Relaxed structures from a DFT study of Ir(CH3NC(CH2)NCH3)(CO)2 adsorbed on Si-terminated IrSi(011) (axes b < a < c)

They can include metastable forms and reference structures, such as a clean host or a free molecule. Learned potentials proposed many of the starting structures, and made any amorphous part.

A slab (C6H8Ir49N2O2Si48), relaxed in rev-vdW-DF2 with the first 48 atoms held:
115
Lattice="13.176 0 0 -5.5698 11.9409 0 0 0 25" pbc="T T F"
Si 6.923 2.416 6
Si -0.296 2.818 6
Si 2.237 5.401 6
Si 8.194 5.803 6
Si -2.449 8.386 6
Si 3.507 8.788 6
Si 6.04 11.371 6
Si -1.179 11.774 6
Ir 0.398 0.6 6.788
Ir 4.62 2.107 6.788
Ir 8.888 3.585 6.788
Ir -0.066 5.092 6.788
Ir 4.201 6.571 6.788
Ir 8.423 8.078 6.788
Ir -0.485 9.556 6.788
Ir 3.737 11.063 6.788
Ir 6.696 0.194 7.05
Ir 10.963 1.672 7.05
Ir 2.009 3.179 7.05
Ir 6.277 4.657 7.05
Ir -2.677 6.164 7.05
Ir 1.59 7.643 7.05
Ir 5.812 9.15 7.05
Ir -3.096 10.628 7.05
Si 2.703 0.961 7.837
Si 8.66 1.364 7.837
Si 11.193 3.947 7.837
Si 3.973 4.349 7.837
Si 6.506 6.932 7.837
Si -0.713 7.334 7.837
Si 1.82 9.917 7.837
Si 7.777 10.319 7.837
Si 12.434 0.724 8.916
Si 5.215 1.126 8.916
Si 7.747 3.709 8.916
Si 0.528 4.111 8.916
Si 3.061 6.694 8.916
Si 9.018 7.096 8.916
Si -1.625 9.68 8.916
Si 4.331 10.082 8.916
Ir 10.131 0.415 9.704
Ir 1.222 1.894 9.704
Ir 5.444 3.401 9.704
Ir 9.712 4.879 9.704
Ir 0.758 6.386 9.704
Ir 5.025 7.864 9.704
Ir -3.929 9.371 9.704
Ir 0.339 10.849 9.704
Ir 7.53 1.511 9.938
Ir -1.371 2.977 9.901
Ir 2.819 4.468 9.899
Ir 7.138 5.996 9.915
Ir -1.85 7.47 9.948
Ir 2.431 8.942 9.909
Ir 6.638 10.456 9.913
Ir -2.261 11.933 9.918
Si 9.526 2.643 10.701
Si -1.181 5.252 10.742
Si 4.822 5.635 10.653
Si 0.14 8.625 10.729
Si 2.631 11.218 10.73
Si -4.554 11.604 10.734
Si 3.509 2.262 10.765
Si 7.295 8.261 10.75
Si 8.572 5.045 11.791
Si 0.097 2.104 11.873
Si 6.047 2.445 11.918
Si 1.395 5.432 11.87
Si 3.924 8.035 11.925
Si -3.268 8.423 11.873
Si -0.815 11.079 11.891
Si 5.241 11.357 11.886
Ir 6.258 4.76 12.408
Ir 10.945 1.779 12.53
Ir 6.826 0.231 12.572
Ir 2.144 3.232 12.575
Ir 3.64 5.779 12.636
Ir -2.602 6.189 12.613
Ir 1.577 7.766 12.555
Ir 5.957 9.133 12.619
Ir -3.118 10.757 12.595
Ir 8.313 2.823 12.719
Ir 4.17 1.328 12.834
Ir -0.527 4.276 12.786
Ir -1.027 8.808 12.767
Ir 3.295 10.231 12.777
Ir 7.468 11.818 12.78
Ir 7.955 7.178 12.902
Si 9.08 0.585 13.397
Si 1.834 1.033 13.435
Si -0.318 6.568 13.412
Si 8.145 9.598 13.375
Si 0.947 9.962 13.397
Si 10.378 3.9 13.456
Si 4.372 3.664 13.634
Si 5.637 6.841 13.604
Ir 8.735 5.163 14.654
C 8.56 7.169 14.866
H 6.65 2.392 15.202
N 5.578 6.371 15.345
C 4.543 4.127 15.578
N 6.952 4.467 15.643
C 5.746 5.004 15.596
O 8.768 7.995 15.696
H 3.619 4.668 15.816
H 3.516 6.82 15.857
C 7.036 3.045 16.005
H 4.699 8.14 16.022
C 9.793 4.866 16.144
H 8.085 2.781 16.173
H 4.595 3.211 16.174
C 4.554 7.058 16.155
H 6.471 2.85 16.929
O 10.471 4.771 17.078
H 4.693 6.821 17.219

A slab (C6H8Ir49N2O2Si48), relaxed in rev-vdW-DF2 with the first 48 atoms held:
115
Lattice="13.176 0 0 -5.5698 11.9409 0 0 0 25" pbc="T T F"
Si 6.923 2.416 6
Si -0.296 2.818 6
Si 2.237 5.401 6
Si 8.194 5.803 6
Si -2.449 8.386 6
Si 3.507 8.788 6
Si 6.04 11.371 6
Si -1.179 11.774 6
Ir 0.398 0.6 6.788
Ir 4.62 2.107 6.788
Ir 8.888 3.585 6.788
Ir -0.066 5.092 6.788
Ir 4.201 6.571 6.788
Ir 8.423 8.078 6.788
Ir -0.485 9.556 6.788
Ir 3.737 11.063 6.788
Ir 6.696 0.194 7.05
Ir 10.963 1.672 7.05
Ir 2.009 3.179 7.05
Ir 6.277 4.657 7.05
Ir -2.677 6.164 7.05
Ir 1.59 7.643 7.05
Ir 5.812 9.15 7.05
Ir -3.096 10.628 7.05
Si 2.703 0.961 7.837
Si 8.66 1.364 7.837
Si 11.193 3.947 7.837
Si 3.973 4.349 7.837
Si 6.506 6.932 7.837
Si -0.713 7.334 7.837
Si 1.82 9.917 7.837
Si 7.777 10.319 7.837
Si 12.434 0.724 8.916
Si 5.215 1.126 8.916
Si 7.747 3.709 8.916
Si 0.528 4.111 8.916
Si 3.061 6.694 8.916
Si 9.018 7.096 8.916
Si -1.625 9.68 8.916
Si 4.331 10.082 8.916
Ir 10.131 0.415 9.704
Ir 1.222 1.894 9.704
Ir 5.444 3.401 9.704
Ir 9.712 4.879 9.704
Ir 0.758 6.386 9.704
Ir 5.025 7.864 9.704
Ir -3.929 9.371 9.704
Ir 0.339 10.849 9.704
Ir 7.521 1.501 9.92
Ir 7.125 5.959 9.87
Ir -1.851 7.475 9.915
Ir 2.436 8.957 9.922
Ir 6.636 10.447 9.914
Ir -2.26 11.935 9.912
Ir -1.35 3.019 9.956
Ir 2.808 4.434 9.958
Si 4.817 5.645 10.639
Si 9.514 2.646 10.72
Si 7.297 8.232 10.748
Si 0.129 8.637 10.722
Si 2.627 11.231 10.737
Si -4.551 11.597 10.719
Si 3.521 2.244 10.789
Si -1.196 5.284 10.753
Si 1.419 5.403 11.789
Si 0.151 2.086 11.878
Si 6.112 2.477 11.921
Si 8.612 5.078 11.864
Si 3.954 8.045 11.925
Si -3.254 8.405 11.885
Si -0.784 11.109 11.89
Si 5.262 11.39 11.885
Ir 6.265 4.816 12.39
Ir 1.595 7.75 12.51
Ir 6.84 0.262 12.596
Ir 10.984 1.804 12.552
Ir 3.645 5.793 12.649
Ir -2.515 6.205 12.62
Ir 5.965 9.173 12.612
Ir -3.08 10.734 12.555
Ir 8.37 2.843 12.772
Ir -0.472 4.249 12.803
Ir 7.983 7.23 12.771
Ir -1.009 8.828 12.773
Ir 3.307 10.253 12.781
Ir 7.502 11.783 12.783
Ir 4.21 1.378 12.874
Ir 2.116 3.257 12.922
Si 9.108 0.601 13.397
Si 1.898 0.921 13.4
Si 10.344 3.99 13.436
Si 8.203 9.518 13.425
Si 0.974 9.963 13.379
Si -0.326 6.643 13.451
Si 4.458 3.71 13.632
Si 5.684 6.871 13.617
Ir 1.398 5.411 14.63
C 1.619 3.398 14.883
H 3.471 8.18 15.188
N 4.56 4.206 15.361
C 4.374 5.573 15.603
N 3.16 6.109 15.629
C 5.566 6.456 15.579
O 1.461 2.647 15.793
H 6.498 5.931 15.815
H 6.622 3.771 15.863
C 3.072 7.53 15.989
H 5.447 2.447 16.052
C 0.343 5.655 16.137
H 5.507 7.388 16.149
H 2.021 7.797 16.134
C 5.588 3.53 16.174
H 3.621 7.725 16.923
O -0.303 5.763 17.09
H 5.457 3.778 17.236

A slab (C6H8Ir49N2O2Si48), relaxed in rev-vdW-DF2 with the first 48 atoms held:
115
Lattice="13.176 0 0 -5.5698 11.9409 0 0 0 25" pbc="T T F"
Si 6.923 2.416 6
Si -0.296 2.818 6
Si 2.237 5.401 6
Si 8.194 5.803 6
Si -2.449 8.386 6
Si 3.507 8.788 6
Si 6.04 11.371 6
Si -1.179 11.774 6
Ir 0.398 0.6 6.788
Ir 4.62 2.107 6.788
Ir 8.888 3.585 6.788
Ir -0.066 5.092 6.788
Ir 4.201 6.571 6.788
Ir 8.423 8.078 6.788
Ir -0.485 9.556 6.788
Ir 3.737 11.063 6.788
Ir 6.696 0.194 7.05
Ir 10.963 1.672 7.05
Ir 2.009 3.179 7.05
Ir 6.277 4.657 7.05
Ir -2.677 6.164 7.05
Ir 1.59 7.643 7.05
Ir 5.812 9.15 7.05
Ir -3.096 10.628 7.05
Si 2.703 0.961 7.837
Si 8.66 1.364 7.837
Si 11.193 3.947 7.837
Si 3.973 4.349 7.837
Si 6.506 6.932 7.837
Si -0.713 7.334 7.837
Si 1.82 9.917 7.837
Si 7.777 10.319 7.837
Si 12.434 0.724 8.916
Si 5.215 1.126 8.916
Si 7.747 3.709 8.916
Si 0.528 4.111 8.916
Si 3.061 6.694 8.916
Si 9.018 7.096 8.916
Si -1.625 9.68 8.916
Si 4.331 10.082 8.916
Ir 10.131 0.415 9.704
Ir 1.222 1.894 9.704
Ir 5.444 3.401 9.704
Ir 9.712 4.879 9.704
Ir 0.758 6.386 9.704
Ir 5.025 7.864 9.704
Ir -3.929 9.371 9.704
Ir 0.339 10.849 9.704
Ir 7.525 1.499 9.918
Ir 11.786 2.95 9.9
Ir 2.833 4.491 9.907
Ir 7.119 5.978 9.94
Ir -1.83 7.513 9.914
Ir 2.439 8.949 9.911
Ir 6.635 10.459 9.906
Ir -2.26 11.932 9.942
Si -1.166 5.252 10.646
Si 3.514 2.28 10.721
Si 4.81 5.638 10.733
Si 7.278 8.254 10.741
Si 0.19 8.611 10.701
Si -4.566 11.603 10.729
Si 9.494 2.642 10.767
Si 2.616 11.227 10.763
Si -3.362 8.381 11.778
Si 0.074 2.054 11.87
Si 6.143 2.449 11.894
Si 8.572 5.03 11.933
Si 1.387 5.462 11.92
Si 3.834 8.072 11.901
Si -0.775 11.028 11.852
Si 5.201 11.41 11.896
Ir -2.579 6.163 12.37
Ir 2.126 3.213 12.532
Ir -3.101 10.711 12.544
Ir 6.803 0.219 12.618
Ir 10.94 1.805 12.578
Ir -0.542 4.237 12.632
Ir 6.252 4.801 12.583
Ir 1.498 7.781 12.612
Ir 5.918 9.187 12.58
Ir -1.163 8.683 12.71
Ir 4.171 1.288 12.757
Ir 8.364 2.844 12.834
Ir 3.633 5.819 12.78
Ir 7.982 7.254 12.792
Ir 3.266 10.255 12.817
Ir 7.456 11.764 12.78
Si 9.07 0.598 13.445
Si 1.84 0.987 13.383
Si 4.375 3.568 13.388
Si 5.612 6.988 13.42
Si 8.114 9.573 13.518
Si 0.948 9.933 13.537
Si 10.39 4.048 13.607
Si -0.39 6.473 13.575
C -1.188 9.362 14.549
Ir -3.092 8.829 14.736
O -0.2 9.961 15.083
N -0.821 6.328 15.284
H 8.211 6.023 15.428
C 10.677 4.512 15.522
C -2.156 5.96 15.56
H -1.645 3.896 15.835
N -3.055 6.897 15.763
H 0.893 7.279 16.009
H 9.778 4.235 16.084
C 8.794 6.493 16.242
C -3.723 9.792 16.176
C -0.084 6.949 16.39
H 8.246 7.377 16.583
H -0.611 7.823 16.804
H 8.878 5.783 17.08
O -4.04 10.45 17.077
H 0.086 6.219 17.198

A slab (C6H8Ir49N2O2Si48), relaxed in rev-vdW-DF2 with the first 48 atoms held:
115
Lattice="13.176 0 0 -5.5698 11.9409 0 0 0 25" pbc="T T F"
Si 6.923 2.416 6
Si -0.296 2.818 6
Si 2.237 5.401 6
Si 8.194 5.803 6
Si -2.449 8.386 6
Si 3.507 8.788 6
Si 6.04 11.371 6
Si -1.179 11.774 6
Ir 0.398 0.6 6.788
Ir 4.62 2.107 6.788
Ir 8.888 3.585 6.788
Ir -0.066 5.092 6.788
Ir 4.201 6.571 6.788
Ir 8.423 8.078 6.788
Ir -0.485 9.556 6.788
Ir 3.737 11.063 6.788
Ir 6.696 0.194 7.05
Ir 10.963 1.672 7.05
Ir 2.009 3.179 7.05
Ir 6.277 4.657 7.05
Ir -2.677 6.164 7.05
Ir 1.59 7.643 7.05
Ir 5.812 9.15 7.05
Ir -3.096 10.628 7.05
Si 2.703 0.961 7.837
Si 8.66 1.364 7.837
Si 11.193 3.947 7.837
Si 3.973 4.349 7.837
Si 6.506 6.932 7.837
Si -0.713 7.334 7.837
Si 1.82 9.917 7.837
Si 7.777 10.319 7.837
Si 12.434 0.724 8.916
Si 5.215 1.126 8.916
Si 7.747 3.709 8.916
Si 0.528 4.111 8.916
Si 3.061 6.694 8.916
Si 9.018 7.096 8.916
Si -1.625 9.68 8.916
Si 4.331 10.082 8.916
Ir 10.131 0.415 9.704
Ir 1.222 1.894 9.704
Ir 5.444 3.401 9.704
Ir 9.712 4.879 9.704
Ir 0.758 6.386 9.704
Ir 5.025 7.864 9.704
Ir -3.929 9.371 9.704
Ir 0.339 10.849 9.704
Ir 7.497 1.471 9.892
Ir -1.364 2.972 9.875
Ir 2.834 4.488 9.911
Ir -1.855 7.467 9.893
Ir 2.422 8.944 9.916
Ir 6.632 10.478 9.902
Ir -2.265 11.922 9.914
Ir 7.132 5.976 9.958
Si 9.525 2.623 10.615
Si 7.296 8.291 10.643
Si 3.487 2.267 10.715
Si -1.167 5.242 10.719
Si 4.805 5.646 10.739
Si 0.123 8.612 10.735
Si -4.551 11.589 10.739
Si 2.639 11.204 10.77
Si 6.048 2.394 11.849
Si 0.072 2.06 11.869
Si 8.605 4.955 11.86
Si 1.407 5.426 11.891
Si 3.857 8.064 11.911
Si -3.295 8.395 11.877
Si -0.826 11.021 11.887
Si 5.182 11.373 11.93
Ir 10.927 1.768 12.407
Ir -2.551 6.157 12.493
Ir 5.946 9.117 12.49
Ir 6.812 0.2 12.551
Ir 8.301 2.738 12.561
Ir 2.105 3.2 12.566
Ir 6.241 4.709 12.555
Ir 7.945 7.107 12.63
Ir 1.558 7.768 12.582
Ir -3.145 10.714 12.593
Ir 4.128 1.266 12.757
Ir -0.545 4.234 12.765
Ir 3.648 5.814 12.783
Ir -1.051 8.783 12.783
Ir 7.433 11.748 12.774
Ir 3.297 10.278 12.851
Si 1.798 0.973 13.417
Si 4.346 3.558 13.371
Si -0.342 6.526 13.391
Si 0.929 9.956 13.428
Si 10.313 3.865 13.506
Si 8.12 9.521 13.498
Si 5.599 6.945 13.586
Si 9.053 0.693 13.651
C 7.959 7.425 14.593
Ir 7.186 5.746 15.074
O 8.198 8.598 15.088
H 6.108 1.968 15.229
N 9.81 3.77 15.172
C 8.695 2.921 15.417
C 8.955 1.435 15.506
N 7.538 3.508 15.581
H 9.933 1.258 15.979
C 6.387 2.708 15.999
H -1.878 4.977 16.004
H 8.173 0.891 16.052
H 5.532 3.374 16.173
C 10.496 4.308 16.345
C 6.874 6.153 16.847
H 6.603 2.173 16.939
H 10.952 3.504 16.95
H 9.806 4.887 16.98
O 6.603 6.451 17.935
